Relaxed surfaces of CrRu3Al2 (P-3m1)

Miller indices refer to the conventional cell with roughly a = 4.2 Å, c = 5.2 Å. A slab's termination, or an adsorbate's site, needn't be the most stable one. Unless it was free, the lattice is the bulk crystal's, which may come from another functional.

A (11-20) slab (12 Al, 6 Cr and 18 Ru atoms), relaxed in r2SCAN:
36
Lattice="5.155 0 0 0.0023 7.3079 0 0 0 24.9545" pbc="T T F"
Al 1.676 1.209 7.188
Ru 4.269 1.238 7.219
Ru 0.889 6.07 7.219
Al 3.482 6.099 7.188
Cr 0.001 3.654 7.299
Ru 2.579 3.654 7.309
Cr 0 0 9.283
Ru 2.578 0 9.323
Ru 0.871 2.441 9.305
Al 3.46 2.401 9.344
Al 1.698 4.907 9.344
Ru 4.286 4.867 9.305
Al 1.721 1.214 11.436
Ru 4.311 1.208 11.429
Cr 0.001 3.654 11.413
Ru 2.579 3.654 11.407
Ru 0.846 6.1 11.429
Al 3.436 6.094 11.436
Cr 0 0 13.542
Ru 2.578 0 13.548
Ru 0.845 2.446 13.526
Al 3.435 2.44 13.518
Al 1.723 4.868 13.518
Ru 4.313 4.862 13.526
Ru 4.285 1.213 15.649
Al 1.697 1.253 15.61
Ru 2.579 3.654 15.632
Ru 0.872 6.095 15.649
Al 3.461 6.055 15.61
Cr 0.001 3.654 15.672
Ru 2.578 0 17.646
Cr 0 0 17.656
Ru 0.888 2.415 17.736
Ru 4.269 4.893 17.736
Al 3.481 2.445 17.766
Al 1.676 4.863 17.766

A (10-12) slab (12 Al, 6 Cr and 18 Ru atoms), relaxed in r2SCAN:
36
Lattice="4.2138 0 0 0 8.9418 0 0 0 24.9735" pbc="T T F"
Ru 0 1.455 7.249
Al 2.107 2.97 7.202
Al 2.107 8.907 7.202
Ru 0 4.434 7.268
Cr 2.107 5.941 7.28
Ru 0 7.435 7.287
Ru 2.107 1.47 9.316
Cr 0 2.94 9.313
Ru 2.107 4.448 9.301
Al 0 5.929 9.348
Ru 2.107 7.425 9.319
Al 0 8.936 9.359
Cr 2.107 0.002 11.445
Ru 0 1.472 11.434
Al 2.107 2.956 11.419
Ru 0 4.445 11.437
Al 2.107 5.946 11.436
Ru 0 7.44 11.433
Ru 2.107 1.481 13.536
Ru 2.107 4.454 13.539
Cr 0 5.924 13.528
Ru 2.107 7.428 13.54
Al 0 8.922 13.538
Al 0 2.97 13.554
Al 2.107 5.932 15.614
Al 2.107 8.939 15.625
Ru 0 1.478 15.673
Cr 2.107 2.986 15.66
Ru 0 4.456 15.658
Ru 0 7.443 15.655
Ru 2.107 1.492 17.705
Ru 2.107 4.471 17.724
Ru 2.107 7.433 17.686
Cr 0 8.927 17.693
Al 0 2.956 17.771
Al 0 5.96 17.771

A (0001) slab (8 Al, 4 Cr and 12 Ru atoms), relaxed in r2SCAN:
24
Lattice="4.2138 0 0 0 7.3079 0 0 0 24.73" pbc="T T F"
Ru 2.107 3.641 7.706
Al 0 5.092 8.068
Al 2.107 1.087 8.161
Ru 0 2.458 8.87
Ru 2.107 6.058 8.993
Cr 0 0.082 9.629
Cr 2.107 3.573 9.919
Ru 2.107 1.218 10.701
Ru 0 4.871 10.651
Al 0 2.466 11.471
Al 2.107 6.045 11.518
Ru 0 0.017 12.242
Ru 2.107 3.632 12.493
Al 0 4.912 13.216
Al 2.107 1.183 13.264
Ru 0 2.431 14.034
Ru 2.107 6.086 14.083
Cr 0 0.076 14.816
Cr 2.107 3.567 15.106
Ru 0 4.899 15.742
Ru 2.107 1.191 15.866
Al 0 2.563 16.574
Al 2.107 5.865 16.667
Ru 0 0.008 17.029

A (10-10) slab (8 Al, 4 Cr and 12 Ru atoms), relaxed in r2SCAN:
24
Lattice="4.2138 0 0 0 5.155 0 0 0 27.8169" pbc="T T F"
Al 2.107 3.499 7.305
Ru 2.107 0.894 7.362
Ru 0 2.551 8.408
Cr 0 5.098 8.406
Al 2.107 1.723 9.689
Ru 2.107 4.303 9.687
Ru 0 0.841 10.826
Al 0 3.43 10.863
Ru 2.107 2.573 12.085
Cr 2.107 5.154 12.098
Al 0 1.71 13.292
Ru 0 4.302 13.293
Ru 2.107 0.857 14.524
Al 2.107 3.448 14.525
Cr 0 0.004 15.719
Ru 0 2.585 15.731
Al 2.107 1.728 16.954
Ru 2.107 4.318 16.991
Ru 0 0.856 18.13
Al 0 3.435 18.127
Cr 2.107 0.061 19.411
Ru 2.107 2.608 19.409
Al 0 1.66 20.512
Ru 0 4.264 20.455

A (10-13) slab (28 Al, 14 Cr and 42 Ru atoms), relaxed in r2SCAN:
84
Lattice="8.4357 0 0 -2.1226 12.1047 0 0 0 25.3023" pbc="T T F"
Al -0.148 9.422 7.519
Al 4.319 9.428 7.538
Ru 2.088 10.743 7.586
Ru 6.301 7.955 7.836
Ru 2.082 8.082 7.787
Cr 0.058 6.591 8.091
Cr 4.14 6.591 8.082
Ru 2.113 5.105 8.299
Ru 6.317 5.144 8.309
Al -0.024 3.697 8.489
Al 4.241 3.671 8.501
Ru 2.087 2.229 8.781
Ru 6.359 2.187 8.793
Al 0.015 0.681 9.031
Al 4.217 0.811 9.063
Ru 0.017 11.369 9.225
Ru 4.186 11.384 9.224
Cr 6.312 9.966 9.41
Cr 2.11 9.847 9.637
Ru -0.012 8.42 9.817
Ru 4.2 8.416 9.831
Al 6.316 6.946 10.105
Al 2.1 6.957 10.081
Ru -0.002 5.512 10.327
Ru 4.205 5.512 10.324
Al 2.106 4.034 10.603
Al 6.321 4.039 10.586
Ru -0.008 2.579 10.827
Ru 4.218 2.595 10.852
Cr 2.09 1.141 11.036
Cr 6.337 1.111 11.083
Ru 2.094 11.748 11.35
Ru 6.315 11.755 11.352
Al -0.016 10.306 11.586
Al 4.206 10.314 11.604
Ru 6.313 8.855 11.798
Ru 2.093 8.802 11.902
Al -0.028 7.343 12.161
Al 4.22 7.339 12.166
Ru 2.096 5.885 12.399
Ru 6.317 5.87 12.403
Cr 0.002 4.396 12.645
Cr 4.202 4.423 12.659
Ru 2.108 2.934 12.904
Ru 6.323 2.949 12.9
Al -0.016 1.48 13.137
Al 4.232 1.475 13.142
Ru 2.111 0.017 13.401
Ru 4.205 12.068 13.505
Al 2.098 10.618 13.717
Al 6.311 10.61 13.699
Ru -0.012 9.175 13.953
Ru 4.202 9.169 13.952
Cr 6.303 7.707 14.22
Cr 2.115 7.678 14.267
Ru -0.013 6.223 14.452
Ru 4.213 6.24 14.476
Al 2.099 4.784 14.7
Al 6.319 4.78 14.717
Ru 0 3.306 14.979
Ru 4.206 3.307 14.976
Al 2.105 1.862 15.222
Al 6.324 1.873 15.198
Ru 0.004 0.403 15.473
Ru 4.216 0.399 15.487
Cr -0.028 11.077 15.666
Cr 4.205 10.958 15.893
Ru 6.331 9.539 16.08
Ru 2.065 9.555 16.079
Al -0.013 8.007 16.241
Al 4.189 8.138 16.272
Ru 2.118 6.59 16.522
Ru 6.281 6.632 16.51
Al -0.037 5.147 16.803
Al 4.229 5.122 16.814
Ru 2.091 3.714 17.005
Ru 6.323 3.674 16.994
Cr 0.065 2.228 17.221
Cr 4.146 2.227 17.212
Ru 2.122 0.738 17.516
Ru 6.339 0.864 17.468
Ru -0.006 10.181 17.717
Al 2.23 11.502 17.785
Al 6.199 11.495 17.765
